Relaxed point defects in Ca2BiPO6 (Cmc21)

Each is one defect in a periodic cell, named by the atoms that it adds and removes. Nearby atoms may have rearranged, and its site needn't be the most stable one. Unless it was free, the lattice is the bulk crystal's, which may come from another functional.

One O vacancy (Bi8Ca16O47P8), relaxed in r2SCAN:
79
Lattice="-8.7507 0 5.4686 -17.5015 0 0 0 -11.784 0" pbc="T T T"
Ca -7.14 -10.625 0.005
Ca -10.578 -10.362 0.041
Ca -1.832 -10.351 0.021
Ca -14.767 -4.705 0.012
Bi -17.506 -6.976 0.056
Ca -5.924 -4.633 0.083
Ca -11.34 -4.509 0.053
Ca -2.47 -4.461 0.089
Bi -13.095 -1.086 0.054
Bi -4.34 -1.068 0.06
O -13.207 -7.956 1.274
O -4.514 -7.928 1.276
O -7.349 -5.866 1.296
O -17.408 -2.025 1.277
O -8.652 -2.044 1.306
O -11.809 -11.737 1.375
O -3.041 -11.722 1.372
O -16.065 -5.978 1.391
O -18.759 -5.875 1.401
O -10.026 -5.867 1.351
O -14.492 -0.036 1.373
O -5.726 -0.009 1.373
O -17.662 -11.054 1.795
O -8.891 -11.044 1.804
O -12.943 -5.164 1.836
O -4.189 -5.123 1.8
O -7.614 -8.937 1.947
O -16.326 -8.988 1.958
O -18.866 -8.889 1.991
O -10.166 -8.926 2.031
O -14.299 -3.107 2.006
O -5.557 -3.076 1.963
O -11.759 -2.986 2.016
O -20.526 -2.944 2.018
P -17.618 -9.664 2.483
P -8.876 -9.646 2.49
P -12.997 -3.768 2.521
P -4.26 -3.734 2.503
Ca -14.918 -7.36 2.716
Ca -20.275 -7.082 2.704
Ca -11.472 -7.069 2.715
Ca -19.112 -1.184 2.737
Ca -10.373 -1.169 2.739
Bi -21.884 -10.696 2.797
Bi -13.163 -10.71 2.783
Ca -6.227 -7.278 2.752
Bi -8.735 -4.805 2.758
Ca -15.688 -1.419 2.769
Ca -6.934 -1.373 2.77
Bi -17.406 -4.921 2.929
O -17.598 -9.753 4.018
O -8.832 -9.733 4.027
O -21.803 -3.832 4.034
O -20.503 -11.769 4.11
O -11.766 -11.745 4.107
O -19.008 -5.886 4.113
O -10.118 -5.862 4.109
O -7.437 -5.911 4.093
O -12.996 -3.853 4.059
O -14.449 -0.059 4.107
O -23.181 -0.04 4.112
O -22.057 -6.632 4.533
O -13.446 -6.62 4.53
O -17.337 -0.779 4.532
O -8.581 -0.724 4.524
O -23.273 -8.789 4.731
O -14.519 -8.834 4.719
O -20.736 -8.724 4.658
O -11.984 -8.63 4.678
O -24.87 -2.883 4.731
O -18.675 -2.85 4.735
O -9.909 -2.794 4.675
O -16.131 -2.94 4.766
P -22.008 -8.031 5.203
P -13.3 -8.014 5.211
P -17.39 -2.162 5.241
P -8.625 -2.117 5.215
Bi -17.49 -6.929 5.39
Ca -24.633 -10.62 5.466
